Relaxed point defects in MgO2 (Pa-3)

Each is one defect in a periodic cell, named by the atoms that it adds and removes. Nearby atoms may have rearranged, and its site needn't be the most stable one. Unless it was free, the lattice is the bulk crystal's, which may come from another functional.

Cs in place of one Mg atom (CsMg31O64, charge -1), loosely relaxed in r2SCAN:
96
Lattice="9.6685 0 0 0 9.6685 0 0 0 9.6685" pbc="T T T"
Mg 2.497 2.439 0.021
Mg -0.001 4.831 -0.001
Mg 2.445 7.204 0.019
O 7.615 4.45 0.375
O 4.392 6.788 0.442
O 4.492 2.018 0.481
O 9.144 2.556 0.528
O 2.919 4.353 0.478
O 9.165 6.776 0.477
O 7.126 9.135 0.521
O 2.889 9.186 0.504
O 1.993 1.99 1.989
O 6.838 2.01 1.979
O 5.278 4.406 1.993
O 0.485 4.491 2.016
O 1.984 6.835 2.009
O 6.8 6.802 1.975
O 5.218 9.288 2.047
Mg 7.206 0.021 2.442
Mg 4.854 2.427 2.442
Mg 0.025 2.495 2.437
Mg 7.257 4.834 2.392
Mg 2.446 4.853 2.425
Mg 4.836 7.273 2.406
Mg 2.441 0.022 2.493
Mg 9.647 7.22 2.458
O 0.533 9.141 2.546
O 7.658 7.685 2.828
O 4.355 0.481 2.916
O 9.189 0.505 2.888
O 2.858 2.857 2.855
O 7.689 2.871 2.861
O 4.417 5.276 2.853
O 9.222 5.274 2.878
O 2.866 7.688 2.868
O 6.788 0.445 4.389
O 0.482 2.918 4.351
O 5.278 2.856 4.413
O 1.997 5.276 4.405
O 6.812 5.251 4.389
O 0.38 7.615 4.447
O 5.262 7.671 4.387
O 2.016 0.482 4.489
Mg 2.428 2.444 4.85
Mg 7.274 2.41 4.83
Mg 0.001 4.834 4.832
Mg 4.835 4.835 4.831
Mg 7.241 7.222 4.811
Mg 2.396 7.256 4.831
Mg -0.001 9.667 4.832
Mg 4.835 9.667 4.83
O 9.289 2.051 5.214
O 4.392 6.812 5.249
O 7.652 9.184 5.173
O 4.408 1.996 5.274
O 2.858 4.414 5.274
O 7.673 4.389 5.259
O 9.188 6.749 5.312
O 2.881 9.222 5.272
O 5.315 9.186 6.745
O 2.012 1.981 6.833
O 6.805 1.977 6.794
O 0.446 4.391 6.785
O 5.252 4.389 6.808
O 1.981 6.798 6.8
O 6.811 6.807 6.805
O 0.482 9.161 6.776
O 9.137 0.523 7.115
Mg 0.023 2.444 7.201
Mg 7.223 4.814 7.238
Mg 4.816 7.24 7.22
Mg 9.645 7.172 7.227
Mg 2.464 9.645 7.219
Mg 7.229 9.641 7.171
Mg 4.835 2.394 7.254
Mg 2.411 4.834 7.27
O 4.452 0.379 7.611
O 7.686 2.83 7.654
O 2.87 2.864 7.685
O 9.186 5.174 7.651
O 4.391 5.26 7.668
O 2.833 7.657 7.682
O 7.676 7.674 7.672
O 2.555 0.53 9.141
O 0.525 7.127 9.133
O 6.779 0.479 9.16
O 0.508 2.888 9.182
O 5.276 2.879 9.219
O 6.748 5.314 9.183
O 5.177 7.651 9.182
O 2.05 5.216 9.286
Mg 7.221 2.461 9.643
Mg 7.175 7.228 9.641
Cs -0.001 -0.001 9.662
Mg 4.833 0 9.664
Mg 4.834 4.834 9.665

Cs in place of one Mg atom (CsMg31O64, charge +1, atomic moments summing to 1.8 μB), loosely relaxed in r2SCAN:
96
Lattice="9.6685 0 0 0 9.6685 0 0 0 9.6685" pbc="T T T"
Mg 2.522 2.473 0.028
Mg 2.476 7.174 0.02
Cs 0.011 9.655 0.002
O 7.642 4.448 0.408
O 4.407 6.793 0.447
O 4.485 1.997 0.466
O 9.18 2.484 0.486
O 2.892 4.392 0.472
O 9.166 6.781 0.479
O 2.873 9.198 0.498
O 7.166 9.152 0.489
O 1.983 1.976 1.971
O 6.857 1.986 1.959
O 5.274 4.404 1.983
O 0.467 4.473 1.989
O 1.972 6.84 1.996
O 6.807 6.814 1.972
O 5.217 9.255 2.025
Mg 4.86 2.435 2.436
Mg 7.242 4.835 2.413
Mg 2.441 4.851 2.436
Mg 4.831 7.247 2.427
Mg 2.472 0.03 2.52
Mg 7.184 0.008 2.468
Mg 0.039 2.506 2.463
Mg 9.653 7.19 2.498
O 0.533 9.144 2.513
O 2.85 2.844 2.839
O 7.702 2.855 2.838
O 7.673 7.693 2.82
O 4.393 0.475 2.889
O 9.21 0.481 2.851
O 4.412 5.266 2.852
O 9.222 5.253 2.869
O 2.852 7.689 2.859
O 6.795 0.446 4.399
O 0.482 2.898 4.375
O 5.275 2.854 4.404
O 1.988 5.273 4.404
O 6.815 5.255 4.394
O 5.26 7.679 4.396
O 1.998 0.473 4.485
O 0.404 7.638 4.462
Mg 0 -0.001 4.83
Mg 2.44 2.443 4.848
Mg 7.257 2.425 4.822
Mg 0.001 4.834 4.831
Mg 4.835 4.834 4.831
Mg 2.413 7.242 4.838
Mg 7.229 7.225 4.813
Mg 4.835 9.667 4.831
O 9.266 2.03 5.2
O 7.671 9.195 5.177
O 4.41 1.988 5.265
O 2.855 4.412 5.268
O 7.682 4.393 5.258
O 4.395 6.813 5.257
O 9.188 6.769 5.287
O 2.874 9.221 5.262
O 1.996 1.974 6.841
O 6.817 1.977 6.801
O 0.448 4.414 6.792
O 5.258 4.4 6.81
O 1.968 6.812 6.823
O 6.82 6.822 6.822
O 0.458 9.187 6.81
O 5.274 9.193 6.773
O 9.136 0.524 7.147
Mg 7.196 9.636 7.142
Mg 4.839 2.419 7.234
Mg 0.016 2.478 7.163
Mg 2.428 4.833 7.248
Mg 7.229 4.816 7.226
Mg 4.81 7.232 7.226
Mg 9.632 7.161 7.2
Mg 2.484 9.658 7.194
O 4.451 0.413 7.637
O 7.697 2.826 7.665
O 2.862 2.852 7.69
O 9.203 5.194 7.672
O 4.397 5.262 7.679
O 2.813 7.681 7.703
O 7.686 7.691 7.69
O 2.502 0.514 9.174
O 6.796 0.468 9.165
O 0.503 2.886 9.184
O 5.261 2.874 9.215
O 6.778 5.274 9.19
O 0.489 7.184 9.177
O 5.184 7.67 9.196
O 2.028 5.217 9.254
Mg 7.192 2.493 9.642
Mg 7.147 7.194 9.633
Mg 4.835 -0.001 9.666
Mg 0.001 4.835 9.666
Mg 4.835 4.834 9.666

Cs in place of one Mg atom (CsMg31O64, charge +3, atomic moments summing to 3.5 μB), loosely relaxed in r2SCAN:
96
Lattice="9.6685 0 0 0 9.6685 0 0 0 9.6685" pbc="T T T"
Mg 2.539 2.487 0.045
Mg 2.496 7.148 0.011
O 7.66 4.47 0.42
O 4.426 6.797 0.447
O 4.485 1.98 0.461
O 9.182 2.498 0.491
O 2.882 4.417 0.478
O 9.175 6.835 0.462
O 2.832 9.2 0.49
O 7.166 9.178 0.487
O 1.972 1.969 1.966
O 6.859 1.987 1.954
O 5.271 4.411 1.977
O 0.464 4.484 1.975
O 6.813 6.836 1.962
O 1.958 6.857 1.983
O 5.199 9.243 2.007
Mg 4.858 2.453 2.439
Mg 7.231 4.845 2.424
Mg 2.443 4.855 2.45
Mg 4.824 7.24 2.435
Mg 2.49 0.049 2.533
Mg 7.151 0.016 2.494
Mg 0.05 2.536 2.487
Mg 9.653 7.174 2.516
O 0.495 9.182 2.495
O 9.203 0.494 2.83
O 2.838 2.838 2.834
O 7.704 2.856 2.828
O 4.411 5.268 2.849
O 7.681 7.712 2.806
O 4.419 0.482 2.878
O 9.221 5.243 2.867
O 2.831 7.702 2.851
O 6.798 0.449 4.423
O 0.483 2.881 4.414
O 5.27 2.852 4.407
O 1.981 5.27 4.408
O 6.815 5.258 4.397
O 5.259 7.687 4.394
O 1.981 0.463 4.481
O 0.423 7.658 4.467
Mg 0.001 -0.001 4.832
Mg 4.835 0 4.831
Mg 7.243 2.438 4.821
Mg 0.001 4.833 4.831
Mg 4.835 4.833 4.831
Mg 2.427 7.229 4.841
Mg 7.217 7.225 4.808
Mg 2.453 2.442 4.853
O 9.247 2.008 5.196
O 9.187 6.785 5.248
O 2.872 9.217 5.239
O 7.689 9.204 5.181
O 4.412 1.981 5.267
O 2.854 4.41 5.265
O 7.689 4.398 5.254
O 4.4 6.815 5.254
O 6.839 1.964 6.811
O 0.449 4.423 6.795
O 5.259 4.399 6.812
O 1.966 6.811 6.834
O 6.832 6.829 6.828
O 0.467 9.173 6.833
O 5.251 9.185 6.784
O 1.989 1.955 6.856
Mg 0.017 2.492 7.147
Mg 7.18 9.619 7.129
O 9.176 0.485 7.17
Mg 4.846 2.427 7.227
Mg 2.439 4.821 7.237
Mg 7.227 4.811 7.212
Mg 9.62 7.131 7.175
Mg 4.812 7.214 7.222
Mg 2.519 9.651 7.169
O 4.47 0.423 7.655
O 2.856 2.831 7.7
O 7.712 2.81 7.679
O 9.206 5.182 7.687
O 4.399 5.256 7.685
O 2.81 7.68 7.707
O 7.698 7.698 7.696
O 2.499 0.489 9.176
O 6.835 0.467 9.172
O 0.495 2.827 9.2
O 5.245 2.87 9.215
O 2.009 5.197 9.241
O 6.788 5.25 9.183
O 0.488 7.164 9.17
O 5.184 7.687 9.2
Mg 7.131 7.179 9.617
Mg 4.833 -0.001 9.665
Cs 9.667 0 9.654
Mg 7.174 2.518 9.651
Mg 0.001 4.832 9.665
Mg 4.835 4.833 9.665

Cs in place of one Mg atom (CsMg31O64, atomic moments summing to 0.9 μB), loosely relaxed in r2SCAN:
96
Lattice="9.6685 0 0 0 9.6685 0 0 0 9.6685" pbc="T T T"
Mg 2.511 2.458 0.025
Mg 2.46 7.191 0.02
Cs 9.666 9.66 -0.001
O 7.628 4.45 0.393
O 4.398 6.791 0.445
O 4.49 2.007 0.473
O 9.164 2.518 0.508
O 2.904 4.376 0.476
O 9.163 6.781 0.479
O 7.148 9.141 0.507
O 2.877 9.195 0.499
O 1.988 1.984 1.98
O 6.846 1.998 1.968
O 5.275 4.407 1.988
O 0.475 4.485 2.002
O 1.976 6.839 2.002
O 6.803 6.81 1.973
O 5.217 9.271 2.036
Mg 4.857 2.433 2.438
Mg 0.032 2.502 2.45
Mg 7.249 4.836 2.403
Mg 2.442 4.853 2.432
Mg 4.832 7.261 2.417
Mg 2.454 0.027 2.507
Mg 7.195 0.016 2.458
Mg 9.651 7.208 2.481
O 0.529 9.146 2.528
O 2.854 2.851 2.847
O 7.694 2.864 2.849
O 7.665 7.691 2.824
O 4.375 0.478 2.901
O 9.197 0.496 2.869
O 4.413 5.273 2.853
O 9.222 5.266 2.874
O 2.857 7.69 2.864
O 6.791 0.446 4.394
O 0.482 2.908 4.362
O 5.277 2.855 4.408
O 1.992 5.275 4.406
O 6.813 5.254 4.39
O 5.26 7.674 4.391
O 2.007 0.478 4.487
O 0.393 7.625 4.456
Mg 2.435 2.443 4.849
Mg 7.266 2.417 4.826
Mg 0 4.834 4.831
Mg 4.835 4.834 4.831
Mg 2.404 7.249 4.836
Mg 7.235 7.224 4.813
Mg 0 9.667 4.832
Mg 4.835 9.667 4.831
O 9.277 2.042 5.206
O 7.662 9.189 5.174
O 4.41 1.992 5.269
O 2.857 4.412 5.271
O 7.677 4.391 5.256
O 4.392 6.812 5.254
O 9.188 6.759 5.3
O 2.878 9.221 5.267
O 2.005 1.976 6.837
O 6.813 1.976 6.798
O 0.447 4.401 6.788
O 5.256 4.394 6.808
O 1.975 6.804 6.813
O 6.815 6.814 6.814
O 0.474 9.17 6.794
O 5.296 9.189 6.76
O 9.14 0.52 7.134
Mg 4.839 2.406 7.243
Mg 0.019 2.459 7.181
Mg 7.227 4.814 7.23
Mg 4.813 7.234 7.224
Mg 9.638 7.165 7.212
Mg 7.216 9.638 7.154
Mg 2.476 9.651 7.204
Mg 2.42 4.831 7.259
O 4.454 0.396 7.624
O 7.694 2.827 7.66
O 2.867 2.856 7.688
O 9.195 5.183 7.662
O 4.394 5.259 7.673
O 2.823 7.668 7.694
O 7.681 7.682 7.681
O 2.529 0.526 9.155
O 6.793 0.471 9.165
O 0.507 2.884 9.182
O 5.271 2.876 9.216
O 6.764 5.292 9.186
O 0.504 7.154 9.155
O 5.179 7.661 9.19
O 2.04 5.218 9.268
Mg 7.208 2.477 9.643
Mg 7.158 7.209 9.635
Mg 4.834 0 9.665
Mg 0 4.831 9.666
Mg 4.834 4.834 9.665

Cs in place of one Mg atom (CsMg31O64, charge +2, atomic moments summing to 2.7 μB), loosely relaxed in r2SCAN:
96
Lattice="9.6685 0 0 0 9.6685 0 0 0 9.6685" pbc="T T T"
Mg 2.519 2.485 0.036
Mg 2.495 7.165 0.011
O 7.653 4.457 0.415
O 4.424 6.799 0.445
O 4.472 1.986 0.461
O 9.17 2.481 0.5
O 2.884 4.408 0.472
O 9.18 6.808 0.464
O 2.866 9.2 0.486
O 7.195 9.165 0.494
O 1.973 1.972 1.969
O 6.853 1.985 1.963
O 5.271 4.406 1.979
O 0.465 4.473 1.983
O 6.818 6.826 1.965
O 1.967 6.853 1.982
O 5.214 9.248 2.013
Mg 4.856 2.443 2.438
Mg 7.234 4.836 2.422
Mg 2.442 4.855 2.44
Mg 4.834 7.241 2.431
Mg 2.485 0.039 2.516
Mg 7.166 0.014 2.489
Mg 0.039 2.519 2.48
Mg 9.656 7.177 2.503
O 0.505 9.17 2.477
O 2.839 2.839 2.835
O 7.698 2.852 2.841
O 4.412 5.266 2.849
O 2.844 7.698 2.848
O 7.684 7.703 2.811
O 4.408 0.475 2.881
O 9.202 0.489 2.863
O 9.221 5.246 2.866
O 6.8 0.447 4.42
O 0.476 2.883 4.403
O 5.268 2.851 4.408
O 1.983 5.269 4.404
O 6.816 5.256 4.398
O 5.263 7.684 4.394
O 1.986 0.463 4.47
O 0.419 7.653 4.456
Mg 7.244 2.434 4.829
Mg 0.001 4.834 4.831
Mg 4.835 4.833 4.831
Mg 2.426 7.232 4.832
Mg 7.226 7.226 4.809
Mg 0.001 9.667 4.829
Mg 4.835 9.667 4.831
Mg 2.444 2.441 4.851
O 9.251 2.013 5.209
O 2.87 9.219 5.241
O 7.683 9.205 5.192
O 4.407 1.982 5.267
O 2.854 4.41 5.264
O 7.687 4.397 5.258
O 4.402 6.816 5.253
O 9.193 6.783 5.26
O 1.988 1.964 6.849
O 6.828 1.967 6.813
O 0.449 4.423 6.796
O 5.258 4.399 6.812
O 1.97 6.815 6.822
O 6.828 6.825 6.823
O 0.467 9.179 6.801
O 5.261 9.191 6.781
Mg 7.182 9.624 7.147
O 9.164 0.496 7.189
Mg 4.838 2.424 7.231
Mg 0.017 2.493 7.162
Mg 2.436 4.831 7.239
Mg 7.228 4.811 7.222
Mg 9.628 7.149 7.181
Mg 4.813 7.223 7.223
Mg 2.506 9.653 7.172
O 4.457 0.418 7.649
O 2.853 2.842 7.695
O 7.704 2.813 7.68
O 9.206 5.196 7.679
O 4.399 5.259 7.682
O 2.816 7.682 7.699
O 7.694 7.692 7.69
O 2.481 0.502 9.166
O 6.806 0.467 9.176
O 0.49 2.865 9.197
O 5.246 2.867 9.217
O 2.016 5.214 9.245
O 6.784 5.262 9.189
O 0.498 7.196 9.163
O 5.197 7.681 9.2
Mg 7.15 7.184 9.623
Mg 4.837 -0.001 9.665
Mg 7.176 2.505 9.652
Mg 0 4.833 9.666
Mg 4.835 4.834 9.666
Cs 9.661 9.647 9.662
